Relaxed structures from a DFT study of the C vacancy at the Si core of the basal 30° Shockley partial in SiC (P63mc)

They can include metastable forms and reference structures, such as a clean host or a free molecule. Learned potentials proposed many of the starting structures, and made any amorphous part.

The defect in the dipole's cell (C447Si448, charge -2), relaxed in r2SCAN:
895
Lattice="19.1785 -20.1684 -0.681 18.2296 20.1684 0.7312 0 0 12.3107" pbc="T T T"
C 20.754 -0.312 0.023
Si 11.887 0.25 0.026
Si 20.833 -2.2 0.147
C 15.435 -0.332 0.067
C 17.259 -17.956 0.186
Si 20.827 -17.333 0.195
C 20.88 -15.442 0.249
Si 19.112 -4.728 0.235
C 19.069 -2.833 0.165
C 24.406 -2.844 0.222
Si 15.507 -2.219 0.184
C 15.547 -15.433 0.276
Si 19.11 -14.809 0.257
C 19.138 -12.914 0.289
C 24.501 -12.931 0.319
Si 15.584 -12.286 0.319
Si 20.924 -12.293 0.293
C 15.594 -10.405 0.322
C 20.932 -10.401 0.307
Si 17.37 -9.771 0.303
Si 22.714 -9.769 0.331
C 17.367 -7.881 0.287
C 22.708 -7.867 0.328
Si 15.587 -7.259 0.298
Si 20.921 -7.247 0.291
C 15.575 -5.378 0.27
C 20.904 -5.356 0.25
Si 13.791 -4.757 0.305
Si 24.464 -4.72 0.3
C 13.769 -2.871 0.258
C 13.804 -12.901 0.356
C 10.257 -10.389 0.423
C 26.288 -10.408 0.393
Si 12.038 -9.77 0.371
C 12.036 -7.895 0.354
Si 10.253 -7.285 0.413
Si 26.283 -7.22 0.408
C 10.252 -5.427 0.416
C 26.273 -5.308 0.392
Si 10.27 -2.32 0.351
Si 26.134 -2.108 0.431
Si 28.071 -9.774 0.458
C 28.065 -7.859 0.487
Si 8.486 -4.774 0.503
C 31.661 -5.346 0.601
Si 29.881 -4.691 0.551
C 8.492 -2.901 0.551
C 29.914 -2.789 0.605
C 3.206 -2.845 0.667
Si 4.989 -2.217 0.655
Si 31.731 -2.186 0.687
C 5.029 -0.325 0.746
Si 8.688 0.214 0.669
C 31.836 -0.29 0.815
Si 3.301 0.312 0.775
Si 35.406 0.321 0.834
Si 30.09 0.364 0.861
C 3.411 2.204 0.876
Si 7.054 2.771 0.948
C 8.85 2.105 1.005
C 30.2 2.253 1.003
Si 33.733 2.847 0.951
C 7.09 4.678 1.002
Si 5.306 5.329 0.969
Si 7.114 7.851 1.047
Si 28.486 2.979 1.113
C 28.49 4.833 1.149
Si 10.701 5.286 1.126
Si 32.015 5.379 1.057
C 10.692 7.209 1.128
C 25.04 2.138 1.248
Si 26.71 5.425 1.229
C 26.709 7.3 1.225
Si 12.474 7.846 1.208
Si 28.487 7.911 1.164
C 12.464 9.753 1.218
Si 24.927 10.405 1.225
C 24.928 12.283 1.223
Si 12.538 2.786 1.344
C 12.508 4.688 1.253
C 23.201 4.725 1.312
Si 16.08 5.344 1.327
Si 21.417 5.358 1.339
C 16.056 7.244 1.284
C 21.391 7.256 1.307
Si 17.829 7.873 1.304
Si 23.156 7.898 1.281
C 17.818 9.764 1.293
C 23.15 9.777 1.264
Si 14.246 10.388 1.264
Si 19.597 10.399 1.292
C 14.248 12.292 1.284
C 19.601 12.292 1.301
Si 12.466 12.924 1.253
Si 17.825 12.915 1.31
Si 23.159 12.914 1.27
C 17.845 14.805 1.342
C 23.17 14.792 1.303
Si 16.074 15.439 1.34
Si 21.408 15.433 1.339
Si 25.18 0.09 1.442
C 14.363 2.19 1.413
C 19.722 2.212 1.426
Si 17.927 2.832 1.426
Si 23.258 2.816 1.351
C 17.873 4.723 1.358
C 16.119 17.334 1.399
Si 17.912 17.964 1.419
Si 19.828 0.316 1.542
C 17.984 19.859 1.497
C 12.754 -0.353 1.628
C 18.077 -0.321 1.58
C 23.367 -0.338 1.556
Si 14.491 0.291 1.573
C 19.92 -17.959 1.72
Si 18.16 -17.329 1.734
C 16.403 -2.844 1.733
C 21.719 -2.842 1.719
Si 18.157 -2.21 1.691
Si 23.478 -2.217 1.721
C 18.21 -15.439 1.789
Si 16.443 -14.804 1.816
Si 21.791 -14.817 1.798
C 16.469 -12.912 1.85
C 21.816 -12.918 1.83
Si 18.25 -12.29 1.833
C 18.26 -10.402 1.841
Si 20.039 -9.77 1.843
C 14.703 -7.886 1.846
C 20.033 -7.874 1.832
Si 18.249 -7.251 1.82
C 18.231 -5.365 1.785
C 23.578 -5.35 1.842
Si 16.443 -4.735 1.794
Si 21.778 -4.731 1.792
Si 12.847 -2.237 1.784
Si 12.923 -12.269 1.906
Si 23.607 -12.302 1.856
C 12.929 -10.395 1.902
C 23.609 -10.402 1.877
Si 14.705 -9.77 1.864
Si 25.394 -9.769 1.924
C 25.387 -7.857 1.935
Si 12.922 -7.267 1.88
Si 23.596 -7.242 1.876
C 12.916 -5.398 1.862
Si 11.138 -4.774 1.927
Si 27.188 -4.684 1.945
C 11.123 -2.91 1.906
C 27.212 -2.778 1.91
Si 9.365 -9.765 1.972
C 9.364 -7.893 1.963
Si 7.591 -7.264 2.022
Si 28.966 -7.233 2.043
C 7.597 -5.396 2.048
C 28.975 -5.328 2.062
Si 5.838 -4.743 2.107
Si 7.646 -2.234 2.127
Si 29.032 -2.166 2.149
Si 32.572 -4.721 2.161
C 5.859 -2.859 2.165
C 32.616 -2.822 2.224
Si 2.344 -2.207 2.22
C 7.696 -0.355 2.203
Si 34.418 -2.2 2.264
C 2.405 -0.313 2.301
Si 0.657 0.318 2.318
Si 5.973 0.288 2.28
Si 27.559 0.527 2.289
C 29.209 -0.281 2.388
C 34.496 -0.305 2.357
Si 32.735 0.332 2.383
Si 4.34 2.82 2.434
C 6.107 2.18 2.451
C 32.835 2.221 2.482
Si 31.087 2.866 2.545
C 4.388 4.715 2.491
Si 9.801 2.704 2.622
C 9.797 4.642 2.63
C 31.123 4.754 2.6
Si 8.008 5.296 2.565
C 8.009 7.216 2.591
C 27.617 2.339 2.659
Si 29.369 5.423 2.678
C 29.377 7.298 2.693
Si 9.795 7.84 2.659
C 9.787 9.751 2.686
Si 25.849 2.872 2.778
C 25.825 4.762 2.772
Si 13.395 5.322 2.802
Si 24.058 5.385 2.833
C 13.377 7.23 2.763
C 18.726 7.253 2.849
C 24.046 7.274 2.814
Si 15.154 7.861 2.812
Si 20.497 7.881 2.843
Si 25.817 7.907 2.768
C 15.143 9.758 2.808
C 20.487 9.768 2.828
C 25.815 9.779 2.754
Si 11.569 10.386 2.75
Si 16.924 10.393 2.83
Si 22.263 10.406 2.808
C 11.569 12.296 2.778
C 16.928 12.291 2.844
C 22.266 12.292 2.812
Si 15.148 12.915 2.833
Si 20.495 12.917 2.84
C 11.643 2.162 2.876
C 22.376 2.214 2.919
Si 15.242 2.816 2.95
Si 20.592 2.84 2.948
C 15.197 4.711 2.868
C 20.537 4.73 2.89
Si 18.751 5.356 2.888
C 15.169 14.809 2.864
C 20.512 14.802 2.873
Si 18.746 15.437 2.89
C 18.785 17.33 2.947
C 17.05 2.205 2.976
C 15.404 -0.33 3.14
C 20.717 -0.317 3.104
C 26.085 -0.291 3.08
Si 11.798 0.258 3.145
Si 17.152 0.308 3.097
Si 22.469 0.319 3.06
C 19.054 -2.837 3.248
Si 20.813 -2.205 3.229
C 17.259 -17.957 3.262
Si 20.832 -17.336 3.271
C 20.882 -15.444 3.326
Si 19.111 -14.811 3.334
C 15.565 -5.372 3.347
C 20.896 -5.362 3.336
Si 19.105 -4.73 3.316
C 13.741 -2.856 3.332
C 24.452 -2.807 3.292
Si 15.487 -2.216 3.261
C 10.209 -0.478 3.277
C 15.548 -15.434 3.353
C 13.806 -12.901 3.432
C 19.138 -12.915 3.367
C 24.499 -12.929 3.397
Si 15.584 -12.284 3.396
Si 20.924 -12.293 3.371
C 15.593 -10.402 3.399
C 20.931 -10.402 3.385
Si 12.036 -9.765 3.448
Si 17.369 -9.769 3.38
Si 22.714 -9.771 3.41
C 12.034 -7.887 3.431
C 17.364 -7.878 3.364
C 22.705 -7.871 3.409
Si 15.582 -7.254 3.376
Si 20.918 -7.25 3.373
Si 13.779 -4.742 3.383
Si 24.478 -4.707 3.379
Si 26.25 -2.156 3.362
C 10.256 -10.387 3.5
C 26.288 -10.409 3.471
Si 28.072 -9.777 3.536
Si 10.256 -7.264 3.487
Si 26.283 -7.228 3.488
C 10.256 -5.398 3.49
C 26.28 -5.322 3.468
Si 10.241 -2.25 3.468
C 28.067 -7.863 3.564
Si 8.485 -4.761 3.582
Si 29.887 -4.702 3.633
C 8.482 -2.899 3.636
C 31.666 -5.35 3.679
C 3.215 -2.842 3.743
C 29.926 -2.798 3.696
Si 5.005 -2.216 3.729
Si 31.736 -2.187 3.771
C 5.066 -0.324 3.814
Si 8.668 0.236 3.782
Si 3.323 0.31 3.848
C 31.828 -0.291 3.91
Si 35.408 0.321 3.908
Si 30.067 0.358 3.963
C 3.418 2.202 3.952
Si 7.051 2.782 4.026
Si 33.733 2.847 4.026
Si 5.304 5.333 4.047
C 8.829 2.129 4.088
C 30.196 2.241 4.083
C 7.084 4.687 4.08
Si 32.016 5.378 4.133
Si 7.113 7.851 4.125
Si 28.466 2.919 4.192
C 28.481 4.795 4.22
Si 10.7 5.284 4.203
C 10.691 7.208 4.206
Si 28.485 7.911 4.238
C 12.506 4.688 4.334
Si 26.708 5.405 4.295
C 26.708 7.288 4.295
Si 12.473 7.844 4.287
C 12.465 9.75 4.298
C 23.151 9.777 4.339
Si 14.247 10.386 4.342
Si 24.928 10.408 4.3
C 24.93 12.287 4.3
Si 12.47 12.92 4.331
Si 23.16 12.917 4.347
C 25.003 2.25 4.366
Si 12.532 2.781 4.424
Si 23.232 2.859 4.436
C 17.872 4.724 4.435
C 23.187 4.748 4.391
Si 16.078 5.343 4.406
Si 21.409 5.37 4.415
C 16.055 7.244 4.362
C 21.387 7.263 4.384
Si 17.829 7.873 4.381
Si 23.156 7.897 4.355
C 17.818 9.764 4.37
Si 19.596 10.399 4.369
C 14.25 12.29 4.362
C 19.601 12.292 4.378
Si 17.825 12.915 4.387
C 17.846 14.805 4.419
C 23.174 14.796 4.379
Si 16.075 15.438 4.418
Si 21.412 15.436 4.416
Si 25.113 0.361 4.517
C 14.362 2.192 4.496
C 19.719 2.213 4.505
Si 17.924 2.831 4.505
C 16.12 17.334 4.475
Si 17.914 17.964 4.495
C 23.371 -0.299 4.609
Si 19.809 0.317 4.621
C 17.985 19.859 4.573
C 12.761 -0.342 4.737
C 18.059 -0.322 4.658
Si 14.483 0.293 4.668
C 19.923 -17.961 4.796
Si 18.161 -17.331 4.811
C 16.39 -2.842 4.81
C 21.739 -2.827 4.785
Si 18.145 -2.21 4.77
Si 23.508 -2.184 4.784
C 18.21 -15.441 4.867
Si 16.443 -14.805 4.893
Si 21.79 -14.817 4.876
C 16.468 -12.912 4.927
C 21.815 -12.917 4.908
Si 18.25 -12.29 4.91
Si 23.606 -12.3 4.934
C 18.259 -10.402 4.918
Si 14.704 -9.767 4.941
Si 20.038 -9.77 4.921
C 14.7 -7.883 4.924
C 20.03 -7.875 4.912
Si 18.246 -7.251 4.899
C 12.911 -5.389 4.941
C 18.225 -5.365 4.865
C 23.583 -5.344 4.914
Si 16.436 -4.733 4.872
Si 21.785 -4.723 4.865
Si 12.833 -2.221 4.875
Si 12.923 -12.268 4.98
C 12.928 -10.393 4.978
C 23.609 -10.401 4.955
Si 9.367 -9.759 5.047
Si 25.394 -9.769 5.003
C 9.367 -7.883 5.037
C 25.387 -7.857 5.016
Si 12.92 -7.259 4.958
Si 23.598 -7.239 4.952
Si 11.133 -4.754 5.018
Si 27.188 -4.676 5.014
C 11.107 -2.897 5.022
C 27.201 -2.755 4.953
Si 7.593 -7.261 5.099
Si 28.965 -7.233 5.121
C 7.599 -5.393 5.128
C 28.973 -5.328 5.141
Si 5.841 -4.74 5.186
Si 32.577 -4.723 5.239
C 5.862 -2.857 5.248
Si 7.648 -2.227 5.21
Si 29.018 -2.153 5.231
C 32.625 -2.826 5.301
Si 2.35 -2.207 5.297
Si 34.423 -2.201 5.341
C 7.701 -0.346 5.313
C 2.419 -0.313 5.375
C 34.509 -0.306 5.43
Si 0.663 0.316 5.394
Si 5.985 0.292 5.369
C 29.154 -0.263 5.488
Si 32.756 0.332 5.453
C 6.104 2.186 5.529
Si 4.339 2.821 5.511
C 32.839 2.221 5.558
Si 31.09 2.866 5.618
C 4.386 4.716 5.569
Si 8.004 5.3 5.643
C 27.591 2.375 5.748
Si 9.788 2.711 5.699
C 9.794 4.646 5.709
C 31.123 4.753 5.673
Si 29.368 5.422 5.741
C 8.008 7.219 5.67
Si 9.794 7.839 5.737
C 13.377 7.227 5.843
C 29.376 7.298 5.763
Si 25.819 7.91 5.841
C 9.787 9.751 5.765
C 25.818 9.783 5.828
Si 11.569 10.386 5.828
Si 25.84 2.932 5.871
C 15.196 4.711 5.948
C 25.824 4.8 5.859
Si 13.393 5.317 5.882
Si 24.053 5.403 5.911
C 18.725 7.255 5.927
C 24.044 7.286 5.892
Si 15.154 7.86 5.89
Si 20.496 7.885 5.921
C 15.143 9.757 5.886
C 20.487 9.771 5.906
Si 16.924 10.392 5.907
Si 22.263 10.407 5.884
C 11.569 12.297 5.855
C 16.929 12.29 5.921
C 22.267 12.294 5.888
Si 15.15 12.914 5.911
Si 20.495 12.918 5.917
C 15.172 14.807 5.942
C 11.628 2.155 5.957
C 22.371 2.228 6.002
Si 15.24 2.814 6.03
Si 20.588 2.846 6.028
C 20.535 4.735 5.968
Si 18.75 5.359 5.966
C 20.514 14.804 5.95
Si 18.747 15.438 5.967
C 18.788 17.332 6.025
C 25.952 -0.29 6.057
Si 22.465 0.333 6.128
Si 27.589 0.558 6.114
C 17.05 2.205 6.057
C 15.41 -0.33 6.23
C 20.723 -0.314 6.177
Si 17.156 0.309 6.184
C 17.259 -17.957 6.34
Si 20.832 -17.336 6.349
C 19.061 -2.835 6.319
Si 15.486 -2.216 6.343
Si 20.823 -2.202 6.3
Si 11.79 0.253 6.264
C 15.547 -15.434 6.43
C 20.882 -15.444 6.404
Si 19.111 -14.811 6.411
C 19.138 -12.915 6.444
Si 20.925 -12.293 6.448
C 17.363 -7.878 6.443
Si 20.919 -7.247 6.449
C 15.564 -5.373 6.427
C 20.9 -5.357 6.41
Si 19.107 -4.729 6.391
C 13.74 -2.858 6.417
C 24.436 -2.806 6.364
Si 26.208 -2.14 6.392
C 13.804 -12.901 6.508
C 24.498 -12.927 6.475
Si 15.583 -12.284 6.473
C 15.592 -10.402 6.476
C 20.932 -10.401 6.463
Si 12.037 -9.763 6.524
Si 17.368 -9.769 6.458
Si 22.714 -9.768 6.487
C 12.035 -7.885 6.508
C 22.707 -7.866 6.486
Si 15.581 -7.254 6.454
C 26.28 -5.307 6.543
Si 13.778 -4.742 6.462
Si 24.474 -4.702 6.453
C 10.259 -10.384 6.574
C 26.288 -10.407 6.55
Si 28.071 -9.775 6.614
C 28.067 -7.859 6.642
Si 10.256 -7.263 6.566
Si 26.285 -7.219 6.565
C 10.256 -5.396 6.577
Si 10.243 -2.246 6.615
Si 8.486 -4.762 6.662
Si 29.89 -4.701 6.709
C 8.482 -2.898 6.725
C 10.246 -0.465 6.715
C 31.667 -5.35 6.757
C 3.217 -2.842 6.822
C 29.932 -2.801 6.766
Si 5.007 -2.215 6.808
Si 31.744 -2.191 6.845
C 5.076 -0.323 6.901
Si 3.328 0.31 6.929
Si 8.659 0.251 6.89
C 31.871 -0.296 6.977
Si 30.138 0.348 7.038
Si 35.406 0.321 6.987
C 3.418 2.202 7.03
Si 7.042 2.791 7.103
Si 33.732 2.846 7.104
Si 5.301 5.336 7.124
C 8.814 2.143 7.169
C 30.2 2.246 7.157
C 7.08 4.693 7.159
Si 32.014 5.379 7.209
Si 7.112 7.853 7.203
Si 28.482 2.979 7.268
C 28.491 4.834 7.296
Si 10.698 5.283 7.281
C 10.691 7.207 7.285
Si 28.489 7.915 7.314
C 25.008 2.262 7.445
C 12.503 4.678 7.415
Si 26.714 5.437 7.372
C 16.056 7.245 7.44
C 26.711 7.309 7.373
Si 12.473 7.845 7.365
Si 23.155 7.903 7.433
C 12.464 9.751 7.376
C 17.818 9.765 7.448
C 23.151 9.78 7.417
Si 14.247 10.386 7.42
Si 19.596 10.401 7.447
Si 24.928 10.408 7.377
C 14.25 12.29 7.44
C 24.93 12.286 7.375
Si 12.47 12.921 7.408
Si 23.161 12.917 7.423
Si 12.522 2.767 7.503
Si 23.234 2.87 7.517
C 17.874 4.725 7.513
C 23.188 4.757 7.469
Si 16.08 5.344 7.482
Si 21.408 5.375 7.494
C 21.387 7.267 7.462
Si 17.829 7.874 7.459
C 19.601 12.294 7.455
Si 17.825 12.916 7.465
C 17.846 14.806 7.497
C 23.174 14.797 7.456
Si 16.074 15.439 7.496
Si 21.412 15.436 7.494
Si 25.082 0.362 7.583
C 14.357 2.186 7.578
C 19.724 2.215 7.585
Si 17.929 2.833 7.582
C 16.119 17.335 7.556
Si 17.913 17.964 7.573
C 17.985 19.859 7.65
C 18.088 -0.32 7.738
C 23.362 -0.295 7.697
Si 19.837 0.321 7.705
Si 18.16 -2.209 7.846
Si 14.493 0.286 7.76
C 19.922 -17.96 7.874
Si 18.16 -17.33 7.889
C 18.209 -15.44 7.944
C 18.232 -5.364 7.941
Si 16.444 -4.735 7.948
Si 21.786 -4.719 7.942
C 16.406 -2.845 7.884
C 21.741 -2.824 7.862
Si 23.508 -2.181 7.864
C 12.765 -0.361 7.852
Si 16.443 -14.804 7.97
Si 21.789 -14.817 7.954
C 16.468 -12.912 8.003
C 21.815 -12.916 7.986
Si 18.25 -12.29 7.987
Si 23.606 -12.298 8.011
C 18.26 -10.402 7.995
C 23.61 -10.399 8.032
Si 14.705 -9.769 8.019
Si 20.039 -9.769 7.998
C 14.702 -7.885 8.002
C 20.033 -7.873 7.988
Si 12.921 -7.265 8.036
Si 18.249 -7.251 7.976
Si 23.598 -7.234 8.031
C 12.913 -5.395 8.021
C 23.584 -5.337 7.993
C 27.204 -2.719 8.017
Si 12.848 -2.234 7.966
Si 12.924 -12.267 8.058
C 12.929 -10.394 8.055
Si 9.367 -9.764 8.122
Si 25.395 -9.764 8.081
C 9.364 -7.892 8.111
C 25.389 -7.847 8.095
Si 11.134 -4.77 8.111
Si 27.188 -4.652 8.087
C 11.113 -2.902 8.146
Si 7.591 -7.266 8.176
Si 28.963 -7.225 8.198
C 7.596 -5.398 8.205
C 28.971 -5.317 8.218
Si 5.839 -4.743 8.265
Si 32.571 -4.721 8.32
C 5.861 -2.856 8.331
Si 7.649 -2.238 8.293
Si 29.043 -2.155 8.305
C 32.614 -2.823 8.387
Si 2.346 -2.207 8.373
Si 34.418 -2.201 8.423
C 7.723 -0.351 8.422
C 2.411 -0.313 8.449
C 34.504 -0.305 8.516
Si 0.659 0.317 8.469
Si 5.985 0.291 8.464
Si 32.748 0.331 8.547
Si 27.651 0.565 8.465
C 29.278 -0.287 8.581
C 6.103 2.184 8.611
C 32.838 2.221 8.638
Si 4.336 2.821 8.591
C 4.386 4.716 8.647
Si 31.09 2.868 8.701
Si 8.002 5.302 8.721
C 8.008 7.22 8.747
C 27.627 2.384 8.834
Si 9.773 2.714 8.775
C 9.792 4.644 8.789
C 31.123 4.756 8.753
Si 29.37 5.431 8.828
C 29.377 7.304 8.844
Si 9.794 7.841 8.814
C 9.787 9.753 8.843
Si 25.865 2.959 8.936
C 25.836 4.82 8.926
C 13.378 7.228 8.919
Si 25.819 7.913 8.922
C 25.817 9.784 8.908
Si 11.568 10.389 8.906
C 11.566 12.3 8.933
C 11.606 2.126 9.042
C 15.199 4.712 9.023
C 20.536 4.736 9.046
Si 13.396 5.319 8.954
Si 18.751 5.359 9.044
Si 24.057 5.409 8.989
C 18.725 7.255 9.005
C 24.044 7.291 8.97
Si 15.155 7.862 8.968
Si 20.495 7.887 8.999
C 15.143 9.758 8.965
C 20.487 9.773 8.983
Si 16.924 10.393 8.985
Si 22.263 10.408 8.962
C 16.928 12.291 8.999
C 22.267 12.294 8.965
Si 15.148 12.915 8.989
Si 20.495 12.918 8.995
C 15.169 14.809 9.021
C 20.513 14.803 9.027
Si 18.746 15.437 9.045
C 26.079 -0.231 9.096
C 17.056 2.206 9.132
C 22.379 2.234 9.082
Si 15.247 2.817 9.102
Si 20.592 2.846 9.108
C 18.786 17.331 9.102
Si 22.52 0.345 9.238
C 15.451 -0.335 9.295
C 20.762 -0.308 9.277
Si 17.18 0.31 9.255
C 17.26 -17.956 9.418
Si 20.828 -17.334 9.427
C 19.072 -2.831 9.399
C 24.454 -2.783 9.436
Si 15.509 -2.221 9.415
Si 20.838 -2.197 9.384
Si 11.773 0.224 9.386
C 15.548 -15.433 9.508
C 20.88 -15.442 9.482
Si 19.109 -14.81 9.489
C 19.137 -12.914 9.522
Si 20.924 -12.293 9.526
C 20.931 -10.401 9.54
Si 17.37 -9.771 9.535
C 17.367 -7.881 9.52
Si 15.587 -7.259 9.532
Si 20.921 -7.245 9.527
C 15.575 -5.379 9.503
C 20.904 -5.352 9.489
Si 13.792 -4.758 9.537
Si 19.112 -4.726 9.469
Si 24.479 -4.687 9.528
C 13.771 -2.876 9.488
Si 26.225 -2.089 9.473
C 13.804 -12.9 9.587
C 24.499 -12.926 9.552
Si 15.584 -12.286 9.55
C 15.594 -10.404 9.552
C 26.288 -10.406 9.627
Si 12.038 -9.769 9.602
Si 22.714 -9.768 9.564
C 12.036 -7.894 9.586
C 22.706 -7.868 9.561
Si 10.253 -7.285 9.641
Si 26.286 -7.206 9.645
C 26.283 -5.282 9.623
C 10.257 -10.386 9.653
Si 28.07 -9.771 9.692
C 28.065 -7.853 9.72
C 10.249 -5.429 9.652
Si 8.481 -4.783 9.742
Si 10.243 -2.322 9.746
C 31.658 -5.345 9.837
Si 29.877 -4.691 9.794
C 8.475 -2.915 9.809
C 3.208 -2.844 9.899
C 29.902 -2.794 9.865
Si 4.992 -2.216 9.886
Si 31.725 -2.183 9.934
C 5.048 -0.324 9.974
Si 8.581 0.249 10.021
Si 3.31 0.312 10.002
C 31.839 -0.289 10.08
Si 35.409 0.321 10.065
Si 30.081 0.365 10.137
C 3.413 2.204 10.108
C 30.205 2.251 10.242
Si 7.034 2.793 10.186
Si 33.733 2.848 10.182
C 7.08 4.692 10.237
Si 5.3 5.337 10.203
C 10.216 -0.516 10.308
C 8.809 2.133 10.251
Si 32.015 5.38 10.288
Si 7.113 7.853 10.281
Si 28.483 2.952 10.357
C 28.489 4.821 10.377
Si 10.701 5.285 10.356
C 10.693 7.208 10.362
Si 12.474 7.847 10.442
Si 28.488 7.915 10.395
C 25.018 2.346 10.489
C 12.507 4.681 10.483
C 23.185 4.768 10.546
Si 26.714 5.429 10.457
C 16.056 7.245 10.518
C 21.385 7.269 10.539
C 26.71 7.304 10.456
Si 17.83 7.874 10.538
Si 23.154 7.903 10.513
C 12.463 9.754 10.454
C 17.818 9.765 10.526
C 23.15 9.78 10.495
Si 14.246 10.388 10.497
Si 19.597 10.399 10.525
Si 24.928 10.407 10.456
C 14.247 12.293 10.518
C 19.601 12.293 10.534
C 24.929 12.285 10.454
Si 12.465 12.925 10.486
Si 17.825 12.915 10.543
Si 23.159 12.915 10.501
C 23.171 14.794 10.533
Si 25.312 0.507 10.63
C 14.369 2.187 10.646
Si 12.536 2.776 10.57
Si 23.237 2.885 10.588
C 17.875 4.725 10.591
Si 16.081 5.344 10.56
Si 21.408 5.378 10.571
C 17.846 14.805 10.574
Si 16.074 15.439 10.574
Si 21.408 15.434 10.571
C 16.12 17.334 10.633
C 19.724 2.214 10.662
Si 17.93 2.833 10.66
Si 17.913 17.964 10.65
C 17.986 19.859 10.726
C 18.087 -0.319 10.816
C 23.528 -0.268 10.817
Si 14.544 0.288 10.805
Si 19.835 0.319 10.784
C 21.764 -2.807 10.941
Si 18.163 -2.208 10.924
C 12.852 -0.371 10.873
C 19.92 -17.959 10.952
Si 18.159 -17.329 10.967
C 18.209 -15.439 11.022
Si 16.442 -14.804 11.049
Si 21.788 -14.815 11.032
C 18.234 -5.365 11.018
Si 16.447 -4.737 11.026
Si 21.796 -4.713 11.019
C 16.411 -2.845 10.964
Si 12.881 -2.262 11.026
Si 23.548 -2.169 10.952
C 16.468 -12.912 11.082
C 21.815 -12.916 11.064
Si 12.924 -12.269 11.137
Si 18.25 -12.29 11.066
Si 23.607 -12.3 11.09
C 12.93 -10.396 11.134
C 18.26 -10.403 11.073
C 23.61 -10.4 11.11
Si 14.709 -9.774 11.097
Si 20.039 -9.77 11.075
C 14.71 -7.895 11.079
C 20.033 -7.875 11.064
Si 12.932 -7.284 11.113
Si 18.25 -7.252 11.053
Si 23.598 -7.238 11.103
C 12.935 -5.424 11.096
C 23.587 -5.346 11.061
Si 9.365 -9.768 11.203
Si 25.395 -9.766 11.156
C 9.363 -7.897 11.193
C 25.389 -7.851 11.167
Si 11.157 -4.836 11.172
Si 27.156 -4.62 11.187
C 11.174 -3.013 11.175
C 27.125 -2.62 11.158
Si 7.59 -7.27 11.257
Si 28.953 -7.217 11.277
C 7.591 -5.402 11.285
C 28.949 -5.299 11.299
Si 5.831 -4.749 11.343
Si 32.573 -4.721 11.396
C 5.841 -2.866 11.406
Si 7.612 -2.242 11.369
Si 28.978 -2.116 11.394
C 32.619 -2.825 11.459
Si 2.342 -2.207 11.452
Si 34.42 -2.2 11.498
C 7.618 -0.357 11.491
C 2.405 -0.313 11.529
Si 0.655 0.318 11.549
Si 5.928 0.296 11.543
C 34.509 -0.305 11.591
C 29.083 -0.227 11.63
Si 32.756 0.334 11.615
C 6.094 2.186 11.689
C 32.841 2.224 11.716
Si 4.33 2.825 11.67
C 4.384 4.718 11.725
Si 31.094 2.872 11.776
C 31.124 4.758 11.832
Si 8.006 5.298 11.798
C 8.009 7.217 11.824
C 27.611 2.416 11.906
Si 9.799 2.717 11.851
C 9.799 4.644 11.864
Si 29.37 5.43 11.903
C 29.377 7.303 11.923
Si 9.795 7.841 11.891
C 9.786 9.753 11.919
Si 25.852 2.951 12.028
C 25.823 4.815 12.022
Si 13.396 5.32 12.032
C 13.378 7.228 11.995
C 24.042 7.288 12.049
Si 15.155 7.862 12.045
Si 25.817 7.91 12.003
C 15.143 9.759 12.042
C 25.815 9.78 11.987
Si 11.566 10.392 11.983
Si 22.263 10.406 12.041
C 11.56 12.307 12.011
C 22.267 12.293 12.044
C 10.254 -0.524 12.065
Si 27.378 0.578 12.077
C 11.648 2.149 12.106
C 22.38 2.221 12.148
C 15.198 4.712 12.1
C 20.539 4.732 12.123
Si 18.753 5.357 12.122
Si 24.053 5.405 12.071
C 18.726 7.254 12.083
Si 20.497 7.883 12.079
C 20.487 9.77 12.063
Si 16.924 10.393 12.063
C 16.928 12.291 12.077
Si 15.148 12.915 12.066
Si 20.495 12.917 12.073
C 15.17 14.808 12.097
C 20.512 14.802 12.105
Si 18.745 15.437 12.123
C 17.054 2.206 12.209
Si 15.246 2.817 12.18
Si 20.595 2.842 12.183
C 18.784 17.33 12.18
Si 17.171 0.309 12.335
Si 22.519 0.328 12.296
